Relaxed structures: P6222 NbSi2(10-10) on R-3m NaInSe2(10-14)

3 cells of NbSi2(10-10) on 3 of NaInSe2(10-14), with [1-21-3] along [20-2-1]; the film is strained by +3.9% and +0.9% in the plane and −0.8% along its normal. The learned potential PET-MAD placed the film on the substrate, for up to three pairs of terminations. DFT then relaxed up to 6 Å on each side of the interface, with the rest of the substrate held and the rest of the film rigid, and the same atoms of each slab alone.

The interface (24 In, 24 Na, 27 Nb, 48 Se and 54 Si atoms), relaxed in r2SCAN+rVV10:
177
Lattice="0 8.2879 0 -11.9385 0 0 0 0 48" pbc="T T F"
Se -11.932 5.413 7.242
Se -7.953 5.413 7.242
Se -3.973 5.413 7.242
Na -9.943 3.137 7.454
Na -5.964 3.137 7.454
Na -1.984 3.137 7.454
Se -7.96 0.827 7.57
Se -3.981 0.827 7.57
Se -0.001 0.827 7.57
In -9.944 7.156 7.739
In -5.965 7.156 7.739
In -1.985 7.156 7.739
In -7.958 0.967 10.332
In -3.979 0.967 10.332
In 0 0.967 10.332
Na -7.959 5.081 10.274
Na -3.979 5.081 10.274
Na 0 5.081 10.274
Se -9.948 2.865 10.438
Se -5.969 2.865 10.438
Se -1.989 2.865 10.438
Se -9.949 7.309 10.389
Se -5.97 7.309 10.389
Se -1.99 7.309 10.389
Se -7.959 0.954 13.12
Se -3.98 0.954 13.12
Se 0 0.954 13.12
In -9.949 2.878 13.219
In -5.969 2.878 13.219
In -1.99 2.878 13.219
Na -9.949 7.022 13.219
Na -5.969 7.022 13.219
Na -1.99 7.022 13.219
Se -7.959 4.801 13.318
Se -3.98 4.801 13.318
Se 0 4.801 13.318
Se -9.949 2.865 15.989
Se -5.969 2.865 15.989
Se -1.99 2.865 15.989
Na -7.959 0.645 16.087
Na -3.98 0.645 16.087
Na 0 0.645 16.087
In -7.959 4.789 16.087
In -3.98 4.789 16.087
In 0 4.789 16.087
Se -9.949 6.712 16.186
Se -5.969 6.712 16.186
Se -1.99 6.712 16.186
Se -7.959 4.776 18.857
Se -3.98 4.776 18.857
Se 0 4.776 18.857
Na -9.949 2.556 18.956
Na -5.969 2.556 18.956
Na -1.99 2.556 18.956
In -9.949 6.699 18.956
In -5.969 6.699 18.956
In -1.99 6.699 18.956
Se -7.959 0.335 19.054
Se -3.98 0.335 19.054
Se 0 0.335 19.054
Se -9.949 6.687 21.725
Se -5.969 6.687 21.725
Se -1.99 6.687 21.725
In -7.959 0.322 21.824
In -3.98 0.322 21.824
In 0 0.322 21.824
Na -7.959 4.466 21.824
Na -3.98 4.466 21.824
Na 0 4.466 21.824
Se -9.949 2.246 21.923
Se -5.969 2.246 21.923
Se -1.99 2.246 21.923
Se -11.902 0.276 24.544
Se -4.031 0.299 24.542
Na -2.007 6.338 24.468
Se -7.954 0.333 24.577
In -1.973 2.2 24.665
In -9.971 2.264 24.711
In -5.974 2.267 24.665
Na -9.969 6.328 24.696
Na -5.986 6.365 24.747
Se -11.91 4.147 24.871
Se -4.045 4.151 24.965
Se -7.933 4.148 25.076
Se -1.869 6.29 27.17
Se -2.004 2.037 27.307
Na -3.85 0 27.387
Na -8.275 8.1 27.359
Se -9.966 1.906 27.47
Se -5.923 2.163 27.659
In -0.283 4.048 27.668
In -3.822 4.085 27.803
Se -10.066 5.947 27.908
Se -6.064 6.57 27.944
Na -0.044 8.277 27.873
In -7.796 4.226 27.972
Nb -10.119 3.419 29.595
Nb -2.305 6.023 29.641
Nb -6.13 0.547 29.718
Si -9.917 5.893 30.291
Si -2.507 3.648 30.439
Si -6.457 6.388 30.366
Si -1.974 0.171 30.456
Si -10.419 0.965 30.498
Si -5.841 2.965 30.493
Si -0.241 4.735 30.708
Si -8.147 1.909 30.797
Si -4.211 7.433 30.832
Nb -7.902 4.48 31.494
Nb -3.853 1.679 31.6
Nb -0.519 2.219 31.589
Nb -4.523 4.922 31.618
Nb -11.864 7.252 31.572
Nb -8.477 7.702 31.565
Si -6.186 0.56 32.408
Si -10.17 3.361 32.355
Si -2.217 6.1 32.397
Si -1.849 0.317 33.008
Si -10.563 0.849 33.011
Si -5.806 3.046 33.033
Si -2.57 3.59 33.017
Si -9.819 5.847 32.988
Si -6.572 6.326 33.011
Nb -8.183 1.947 33.633
Nb -0.22 4.717 33.637
Nb -4.204 7.469 33.656
Si -7.908 4.513 34.248
Si -3.92 1.742 34.297
Si -0.502 2.155 34.279
Si -4.481 4.909 34.289
Si -11.883 7.275 34.279
Si -8.461 7.67 34.268
Si -6.196 0.561 34.974
Si -10.173 3.331 34.955
Si -2.211 6.091 34.971
Nb -1.888 0.33 35.695
Nb -10.496 0.8 35.695
Nb -5.867 3.093 35.695
Nb -2.537 3.563 35.695
Nb -9.847 5.855 35.695
Nb -6.516 6.326 35.695
Si -8.181 1.946 36.459
Si -0.223 4.708 36.459
Si -4.202 7.471 36.459
Si -3.84 1.665 37.072
Si -0.584 2.225 37.069
Si -7.819 4.428 37.072
Si -4.563 4.988 37.069
Si -11.799 7.191 37.072
Si -8.543 7.75 37.069
Nb -6.192 0.564 37.7
Nb -10.172 3.327 37.7
Nb -2.213 6.09 37.7
Si -1.905 0.412 38.316
Si -10.475 0.717 38.315
Si -5.885 3.175 38.316
Si -2.516 3.479 38.315
Si -9.864 5.937 38.316
Si -6.496 6.242 38.315
Si -8.181 1.943 39.131
Si -0.222 4.706 39.131
Si -4.201 7.468 39.131
Nb -3.902 1.726 39.766
Nb -0.509 2.159 39.766
Nb -7.881 4.488 39.766
Nb -4.489 4.922 39.766
Nb -11.861 7.251 39.766
Nb -8.469 7.685 39.766
Si -6.188 0.562 40.418
Si -10.167 3.324 40.418
Si -2.208 6.087 40.418
Si -2.115 0.232 40.792
Si -10.254 0.895 40.792
Si -6.094 2.995 40.792
Si -2.295 3.657 40.792
Si -10.074 5.758 40.792
Si -6.274 6.42 40.792

The strained slab of P6222 NbSi2(10-10) alone (27 Nb and 54 Si atoms), relaxed in r2SCAN+rVV10:
81
Lattice="0 8.2879 0 -11.9385 0 0 0 0 24" pbc="T T F"
Nb -6.203 0.635 6.496
Nb -10.182 3.397 6.495
Nb -2.223 6.16 6.495
Si -1.902 0.305 6.99
Si -10.498 0.964 6.99
Si -5.881 3.068 6.989
Si -2.539 3.727 6.991
Si -9.861 5.831 6.99
Si -6.519 6.489 6.99
Si -8.192 2.016 7.53
Si -0.233 4.779 7.53
Si -4.213 7.541 7.53
Nb -3.89 1.776 8.273
Nb -0.553 2.256 8.272
Nb -7.869 4.539 8.273
Nb -4.532 5.018 8.272
Nb -11.849 7.301 8.273
Nb -8.512 7.781 8.272
Si -6.201 0.634 9.095
Si -10.18 3.397 9.095
Si -2.221 6.16 9.095
Si -1.857 0.369 9.664
Si -10.545 0.9 9.665
Si -5.837 3.132 9.664
Si -2.586 3.662 9.665
Si -9.816 5.895 9.664
Si -6.566 6.425 9.664
Nb -8.191 2.016 10.355
Nb -0.232 4.778 10.355
Nb -4.211 7.541 10.355
Si -3.922 1.827 10.972
Si -0.52 2.204 10.971
Si -7.901 4.59 10.972
Si -4.5 4.966 10.971
Si -11.88 7.352 10.972
Si -8.479 7.729 10.972
Si -6.201 0.635 11.668
Si -10.18 3.397 11.668
Si -2.221 6.16 11.668
Nb -1.897 0.399 12.395
Nb -10.505 0.87 12.395
Nb -5.876 3.162 12.395
Nb -2.546 3.632 12.395
Nb -9.855 5.925 12.395
Nb -6.525 6.395 12.395
Si -8.19 2.015 13.158
Si -0.231 4.778 13.158
Si -4.211 7.54 13.158
Si -3.848 1.735 13.772
Si -0.593 2.295 13.769
Si -7.828 4.497 13.772
Si -4.572 5.057 13.769
Si -11.807 7.26 13.772
Si -8.551 7.82 13.769
Nb -6.201 0.634 14.4
Nb -10.181 3.396 14.4
Nb -2.221 6.159 14.4
Si -1.914 0.481 15.016
Si -10.484 0.786 15.015
Si -5.894 3.244 15.016
Si -2.525 3.549 15.015
Si -9.873 6.007 15.016
Si -6.504 6.311 15.015
Si -8.189 2.012 15.831
Si -0.23 4.775 15.831
Si -4.21 7.538 15.831
Nb -3.91 1.795 16.465
Nb -0.518 2.229 16.466
Nb -7.89 4.557 16.465
Nb -4.498 4.991 16.466
Nb -11.869 7.32 16.465
Nb -8.477 7.754 16.466
Si -6.196 0.631 17.117
Si -10.176 3.394 17.117
Si -2.217 6.156 17.117
Si -2.123 0.302 17.492
Si -10.262 0.964 17.492
Si -6.103 3.064 17.492
Si -2.304 3.727 17.492
Si -10.082 5.827 17.492
Si -6.283 6.489 17.492

The interface (24 In, 24 Na, 27 Nb, 48 Se and 54 Si atoms), relaxed in r2SCAN+rVV10:
177
Lattice="0 8.2879 0 -11.9385 0 0 0 0 48" pbc="T T F"
Se -11.932 5.413 7.102
Se -7.953 5.413 7.102
Se -3.973 5.413 7.102
Na -9.943 3.137 7.315
Na -5.964 3.137 7.315
Na -1.984 3.137 7.315
Se -7.96 0.827 7.43
Se -3.981 0.827 7.43
Se -0.001 0.827 7.43
In -9.944 7.156 7.599
In -5.965 7.156 7.599
In -1.985 7.156 7.599
Na -7.959 5.081 10.134
Na -3.979 5.081 10.134
Na 0 5.081 10.134
In -7.958 0.967 10.193
In -3.979 0.967 10.193
In 0 0.967 10.193
Se -9.949 7.309 10.25
Se -5.97 7.309 10.25
Se -1.99 7.309 10.25
Se -9.948 2.865 10.299
Se -5.969 2.865 10.299
Se -1.989 2.865 10.299
Se -7.959 0.954 12.981
Se -3.98 0.954 12.981
Se 0 0.954 12.981
In -9.949 2.878 13.08
In -5.969 2.878 13.08
In -1.99 2.878 13.08
Na -9.949 7.022 13.08
Na -5.969 7.022 13.08
Na -1.99 7.022 13.08
Se -7.959 4.801 13.179
Se -3.98 4.801 13.179
Se 0 4.801 13.179
Se -9.949 2.865 15.849
Se -5.969 2.865 15.849
Se -1.99 2.865 15.849
Na -7.959 0.645 15.948
Na -3.98 0.645 15.948
Na 0 0.645 15.948
In -7.959 4.789 15.948
In -3.98 4.789 15.948
In 0 4.789 15.948
Se -9.949 6.712 16.047
Se -5.969 6.712 16.047
Se -1.99 6.712 16.047
Se -7.959 4.776 18.717
Se -3.98 4.776 18.717
Se 0 4.776 18.717
Na -9.949 2.556 18.816
Na -5.969 2.556 18.816
Na -1.99 2.556 18.816
In -9.949 6.699 18.816
In -5.969 6.699 18.816
In -1.99 6.699 18.816
Se -7.959 0.335 18.915
Se -3.98 0.335 18.915
Se 0 0.335 18.915
Se -9.949 6.687 21.585
Se -5.969 6.687 21.585
Se -1.99 6.687 21.585
In -7.959 0.322 21.684
In -3.98 0.322 21.684
In 0 0.322 21.684
Na -7.959 4.466 21.684
Na -3.98 4.466 21.684
Na 0 4.466 21.684
Se -9.949 2.246 21.783
Se -5.969 2.246 21.783
Se -1.99 2.246 21.783
Se -11.897 0.269 24.422
Se -4 0.323 24.438
Se -7.974 0.348 24.453
In -1.943 2.203 24.546
In -9.934 2.287 24.459
In -5.998 2.285 24.513
Na -9.954 6.331 24.477
Na -1.95 6.33 24.529
Na -5.98 6.397 24.577
Se -3.995 4.147 24.699
Se -11.907 4.074 24.788
Se -7.95 4.156 24.848
Se -9.927 1.982 27.349
Se -1.965 1.992 27.252
Se -5.975 2.092 27.413
In -3.944 3.998 27.424
Se -10.039 6.068 27.383
Na -8.013 8.237 27.41
Na -3.915 8.221 27.353
Na -0.031 8.157 27.401
Se -1.956 5.915 27.504
Se -5.982 6.287 27.567
In -11.93 3.783 27.818
In -7.975 4.302 27.825
Si -9.602 2.111 29.727
Si -10.324 5.859 29.722
Si -6.275 2.863 29.76
Si -1.729 5.108 29.776
Si -5.821 7.318 29.795
Si -2.231 0.401 30.038
Si -4.001 3.973 30.144
Si -11.849 1.257 30.406
Si -8.1 6.7 30.459
Nb -11.627 3.81 30.898
Nb -8.323 4.141 30.909
Nb -7.616 0.926 31.022
Nb -4.391 1.38 30.998
Nb -3.645 6.529 31.039
Nb -0.37 7.025 31.042
Si -1.999 2.598 31.636
Si -6.022 5.365 31.628
Si -9.968 8.123 31.696
Si -9.584 2.332 32.389
Si -6.378 2.84 32.397
Si -1.632 5.112 32.408
Si -10.363 5.61 32.399
Si -5.634 7.84 32.425
Si -2.396 0.086 32.467
Nb -4.009 3.974 32.974
Nb -0.006 1.232 33.065
Nb -8.002 6.716 33.081
Si -7.696 1.006 33.682
Si -4.298 1.415 33.673
Si -11.681 3.78 33.675
Si -8.269 4.162 33.669
Si -3.731 6.52 33.694
Si -0.312 6.945 33.694
Si -2.03 2.596 34.313
Si -5.991 5.345 34.322
Si -9.975 8.118 34.336
Nb -2.341 0.064 35.089
Nb -9.651 2.356 35.089
Nb -6.321 2.827 35.089
Nb -1.692 5.119 35.089
Nb -10.3 5.589 35.089
Nb -5.672 7.882 35.089
Si -0.026 1.21 35.831
Si -4.006 3.973 35.831
Si -7.985 6.736 35.831
Si -7.603 0.946 36.494
Si -4.388 1.472 36.489
Si -11.583 3.708 36.494
Si -8.368 4.234 36.489
Si -3.624 6.471 36.494
Si -0.409 6.997 36.489
Nb -2.017 2.591 37.102
Nb -5.997 5.353 37.102
Nb -9.976 8.116 37.102
Si -2.306 0.022 37.799
Si -9.683 2.393 37.807
Si -6.286 2.784 37.799
Si -1.724 5.156 37.807
Si -10.265 5.547 37.799
Si -5.703 7.918 37.807
Si -0.029 1.209 38.355
Si -4.009 3.971 38.355
Si -7.988 6.734 38.355
Nb -7.661 0.957 39.185
Nb -4.327 1.464 39.181
Nb -11.64 3.72 39.185
Nb -8.307 4.226 39.181
Nb -3.681 6.482 39.185
Nb -0.348 6.989 39.181
Si -2.015 2.588 39.925
Si -5.995 5.351 39.925
Si -9.974 8.113 39.925
Si -2.244 0.058 40.485
Si -9.742 2.364 40.487
Si -6.224 2.821 40.485
Si -1.783 5.127 40.487
Si -10.203 5.584 40.485
Si -5.762 7.889 40.487
Nb -0.025 1.211 40.943
Nb -4.005 3.973 40.943
Nb -7.984 6.736 40.943

The strained slab of P6222 NbSi2(10-10) alone (27 Nb and 54 Si atoms), relaxed in r2SCAN+rVV10:
81
Lattice="0 8.2879 0 -11.9385 0 0 0 0 24" pbc="T T F"
Si -2.281 0.302 6.486
Si -9.7 2.105 6.485
Si -6.261 3.065 6.486
Si -1.741 4.867 6.485
Si -10.24 5.827 6.486
Si -5.721 7.63 6.485
Si -0.021 1.202 6.893
Si -4.001 3.965 6.893
Si -7.98 6.728 6.893
Nb -7.626 0.971 7.508
Nb -4.357 1.434 7.508
Nb -11.606 3.734 7.508
Nb -8.336 4.197 7.508
Nb -3.647 6.496 7.508
Nb -0.377 6.959 7.508
Si -2.012 2.584 8.217
Si -5.991 5.346 8.217
Si -9.971 8.109 8.217
Si -2.392 0.063 8.964
Si -9.591 2.341 8.964
Si -6.372 2.825 8.964
Si -1.631 5.104 8.964
Si -10.351 5.588 8.964
Si -5.611 7.866 8.963
Nb -0.022 1.202 9.575
Nb -4.002 3.965 9.575
Nb -7.981 6.727 9.575
Si -7.706 0.989 10.212
Si -4.277 1.414 10.211
Si -11.685 3.752 10.212
Si -8.257 4.177 10.211
Si -3.727 6.514 10.212
Si -0.298 6.939 10.211
Si -2.012 2.583 10.878
Si -5.992 5.345 10.878
Si -9.971 8.108 10.878
Nb -2.337 0.055 11.614
Nb -9.647 2.348 11.614
Nb -6.316 2.818 11.614
Nb -1.688 5.11 11.614
Nb -10.296 5.58 11.614
Nb -5.667 7.873 11.614
Si -0.022 1.202 12.356
Si -4.001 3.964 12.356
Si -7.981 6.727 12.356
Si -7.599 0.937 13.019
Si -4.384 1.463 13.015
Si -11.578 3.699 13.019
Si -8.363 4.225 13.015
Si -3.619 6.462 13.019
Si -0.404 6.988 13.015
Nb -2.013 2.582 13.628
Nb -5.992 5.345 13.628
Nb -9.972 8.107 13.628
Si -2.302 0.013 14.325
Si -9.678 2.384 14.332
Si -6.281 2.776 14.325
Si -1.719 5.147 14.332
Si -10.261 5.538 14.325
Si -5.699 7.91 14.332
Si -0.025 1.2 14.881
Si -4.004 3.962 14.881
Si -7.984 6.725 14.881
Nb -7.656 0.948 15.711
Nb -4.323 1.455 15.707
Nb -11.636 3.711 15.711
Nb -8.302 4.218 15.707
Nb -3.677 6.474 15.711
Nb -0.343 6.98 15.707
Si -2.011 2.579 16.451
Si -5.99 5.342 16.451
Si -9.97 8.104 16.451
Si -2.24 0.05 17.011
Si -9.737 2.355 17.012
Si -6.219 2.812 17.011
Si -1.778 5.118 17.012
Si -10.199 5.575 17.011
Si -5.758 7.88 17.012
Nb -0.021 1.202 17.469
Nb -4 3.965 17.469
Nb -7.98 6.727 17.469

The interface (24 In, 24 Na, 27 Nb, 48 Se and 54 Si atoms), relaxed in r2SCAN+rVV10:
177
Lattice="0 8.2879 0 -11.9385 0 0 0 0 48" pbc="T T F"
Se -11.932 5.413 6.869
Se -7.953 5.413 6.869
Se -3.973 5.413 6.869
Na -9.943 3.137 7.082
Na -5.964 3.137 7.082
Na -1.984 3.137 7.082
Se -7.96 0.827 7.197
Se -3.981 0.827 7.197
Se -0.001 0.827 7.197
In -9.944 7.156 7.366
In -5.965 7.156 7.366
In -1.985 7.156 7.366
Na -7.959 5.081 9.901
Na -3.979 5.081 9.901
Na 0 5.081 9.901
In -7.958 0.967 9.96
In -3.979 0.967 9.96
In 0 0.967 9.96
Se -9.949 7.309 10.016
Se -5.97 7.309 10.016
Se -1.99 7.309 10.016
Se -9.948 2.865 10.066
Se -5.969 2.865 10.066
Se -1.989 2.865 10.066
Se -7.959 0.954 12.747
Se -3.98 0.954 12.747
Se 0 0.954 12.747
In -9.949 2.878 12.846
In -5.969 2.878 12.846
In -1.99 2.878 12.846
Na -9.949 7.022 12.846
Na -5.969 7.022 12.846
Na -1.99 7.022 12.846
Se -7.959 4.801 12.945
Se -3.98 4.801 12.945
Se 0 4.801 12.945
Se -9.949 2.865 15.616
Se -5.969 2.865 15.616
Se -1.99 2.865 15.616
Na -7.959 0.645 15.714
Na -3.98 0.645 15.714
Na 0 0.645 15.714
In -7.959 4.789 15.714
In -3.98 4.789 15.714
In 0 4.789 15.714
Se -9.949 6.712 15.813
Se -5.969 6.712 15.813
Se -1.99 6.712 15.813
Se -7.959 4.776 18.484
Se -3.98 4.776 18.484
Se 0 4.776 18.484
Na -9.949 2.556 18.583
Na -5.969 2.556 18.583
Na -1.99 2.556 18.583
In -9.949 6.699 18.583
In -5.969 6.699 18.583
In -1.99 6.699 18.583
Se -7.959 0.335 18.681
Se -3.98 0.335 18.681
Se 0 0.335 18.681
Se -9.949 6.687 21.352
Se -5.969 6.687 21.352
Se -1.99 6.687 21.352
In -7.959 0.322 21.451
In -3.98 0.322 21.451
In 0 0.322 21.451
Se -9.949 2.246 21.55
Se -5.969 2.246 21.55
Se -1.99 2.246 21.55
Na -7.959 4.466 21.451
Na -3.98 4.466 21.451
Na 0 4.466 21.451
Se -7.96 0.274 24.145
Se -3.937 0.319 24.191
Se -0.044 0.328 24.212
In -1.962 2.251 24.234
In -6.018 2.25 24.305
In -9.934 2.284 24.306
Na -5.952 6.349 24.338
Se -7.973 4.242 24.445
Na -2.009 6.384 24.369
Se -3.914 4.144 24.451
Se -0.067 4.21 24.529
Na -9.959 6.399 24.465
Se -5.941 2.049 26.929
Se -9.967 2.112 26.924
Na -7.888 8.191 26.993
Na -3.973 8.239 27.023
Na -0.017 0.017 27.089
In -3.992 3.933 27.154
In -8.067 4.061 27.277
In -11.833 4.198 27.347
Se -1.956 2.23 27.592
Se -2.181 6.015 27.677
Se -9.84 6.287 27.679
Se -5.941 5.701 27.784
Si -3.692 6.363 29.633
Si -7.586 0.704 29.747
Si -4.066 0.621 29.834
Si -7.796 3.173 29.785
Si -11.611 3.541 29.881
Si -0.232 7.674 29.916
Nb -1.641 1.79 30.314
Nb -9.614 7.367 30.259
Nb -5.598 4.693 30.35
Si -5.864 2.05 30.939
Si -9.888 4.854 31.032
Si -2.214 7.595 31.093
Si -9.31 1.6 31.199
Si -1.484 4.239 31.231
Si -5.401 7.128 31.285
Si -3.684 3.211 31.512
Si -7.633 6 31.562
Si -11.458 0.569 31.763
Nb -0.004 6.207 32.306
Nb -7.309 0.252 32.424
Nb -7.982 3.498 32.421
Nb -3.339 5.718 32.418
Nb -3.98 0.714 32.466
Nb -11.275 3.015 32.458
Si -1.664 1.849 33.147
Si -5.645 4.594 33.129
Si -9.619 7.369 33.115
Si -9.232 1.605 33.85
Si -6.013 2.115 33.811
Si -1.288 4.364 33.829
Si -9.997 4.893 33.798
Si -2.008 7.623 33.809
Si -5.277 7.102 33.853
Nb -11.604 0.465 34.431
Nb -3.656 3.229 34.418
Nb -7.644 5.988 34.409
Si -7.347 0.281 35.137
Si -3.927 0.664 35.132
Si -11.326 3.043 35.137
Si -7.907 3.427 35.132
Si -3.368 5.806 35.137
Si -11.886 6.189 35.132
Si -1.661 1.854 35.771
Si -5.641 4.616 35.771
Si -9.62 7.379 35.771
Nb -9.292 1.618 36.52
Nb -5.963 2.091 36.522
Nb -1.333 4.38 36.52
Nb -9.943 4.854 36.522
Nb -5.312 7.143 36.52
Nb -1.984 7.617 36.522
Si -11.607 0.471 37.273
Si -3.648 3.234 37.273
Si -7.628 5.996 37.273
Si -7.245 0.22 37.912
Si -4.03 0.722 37.91
Si -11.225 2.982 37.912
Si -8.009 3.484 37.91
Si -3.266 5.745 37.912
Si -0.05 6.247 37.91
Nb -1.659 1.855 38.509
Nb -5.639 4.618 38.509
Nb -9.618 7.38 38.509
Si -9.39 1.644 39.331
Si -5.869 2.057 39.326
Si -1.431 4.407 39.331
Si -9.849 4.82 39.326
Si -5.41 7.169 39.331
Si -1.89 7.582 39.326
Si -11.607 0.471 39.867
Si -3.648 3.234 39.867
Si -7.627 5.996 39.867
Nb -7.405 0.273 40.515
Nb -3.872 0.668 40.513
Nb -11.384 3.036 40.515
Nb -7.851 3.431 40.513
Nb -3.426 5.798 40.515
Nb -11.831 6.193 40.513
Si -1.65 1.834 41.181
Si -5.629 4.597 41.181
Si -9.609 7.36 41.181

The strained slab of P6222 NbSi2(10-10) alone (27 Nb and 54 Si atoms), relaxed in r2SCAN+rVV10:
81
Lattice="0 8.2879 0 -11.9385 0 0 0 0 25.6" pbc="T T F"
Si -7.888 0.812 6.948
Si -4.019 6.472 6.944
Si -3.942 0.746 7.077
Si -7.685 3.271 7.135
Si -11.678 3.452 7.21
Si -0.151 7.84 7.214
Nb -1.629 1.793 7.883
Nb -5.63 4.611 7.877
Nb -9.617 7.448 7.931
Si -5.851 1.907 8.193
Si -9.972 4.796 8.267
Si -2.207 7.492 8.307
Si -9.38 1.652 8.61
Si -1.48 4.288 8.613
Si -5.454 7.077 8.725
Si -3.694 3.225 9.012
Si -7.642 5.977 8.983
Si -11.506 0.576 9.224
Nb -11.91 6.212 9.706
Nb -7.351 0.262 9.788
Nb -3.96 0.684 9.824
Nb -8.001 3.482 9.82
Nb -3.356 5.763 9.821
Nb -11.287 3.055 9.867
Si -5.668 4.588 10.548
Si -1.673 1.841 10.568
Si -9.636 7.378 10.59
Si -6.029 2.102 11.187
Si -1.309 4.379 11.226
Si -9.993 4.904 11.203
Si -2.028 7.63 11.208
Si -9.243 1.609 11.273
Si -5.279 7.123 11.27
Nb -3.673 3.223 11.827
Nb -7.643 5.995 11.822
Nb -11.619 0.468 11.867
Si -7.36 0.286 12.542
Si -3.941 0.67 12.537
Si -11.339 3.049 12.542
Si -7.92 3.432 12.537
Si -3.381 5.812 12.542
Si -11.899 6.195 12.537
Si -1.675 1.859 13.176
Si -5.654 4.622 13.176
Si -9.633 7.385 13.176
Nb -9.305 1.623 13.925
Nb -5.976 2.097 13.927
Nb -1.346 4.386 13.925
Nb -9.956 4.86 13.927
Nb -5.325 7.148 13.925
Nb -1.997 7.622 13.927
Si -11.62 0.477 14.678
Si -3.662 3.24 14.678
Si -7.641 6.002 14.678
Si -7.258 0.226 15.318
Si -4.043 0.727 15.315
Si -11.238 2.988 15.318
Si -8.023 3.49 15.315
Si -3.279 5.751 15.318
Si -0.064 6.253 15.315
Nb -1.672 1.861 15.914
Nb -5.652 4.623 15.914
Nb -9.631 7.386 15.914
Si -9.403 1.65 16.736
Si -5.882 2.063 16.731
Si -1.444 4.412 16.736
Si -9.862 4.825 16.731
Si -5.423 7.175 16.736
Si -1.903 7.588 16.731
Si -11.62 0.477 17.272
Si -3.661 3.239 17.272
Si -7.641 6.002 17.272
Nb -7.418 0.279 17.921
Nb -3.885 0.674 17.918
Nb -11.398 3.042 17.921
Nb -7.864 3.436 17.918
Nb -3.439 5.804 17.921
Nb -11.844 6.199 17.918
Si -1.663 1.84 18.586
Si -5.642 4.603 18.586
Si -9.622 7.365 18.586
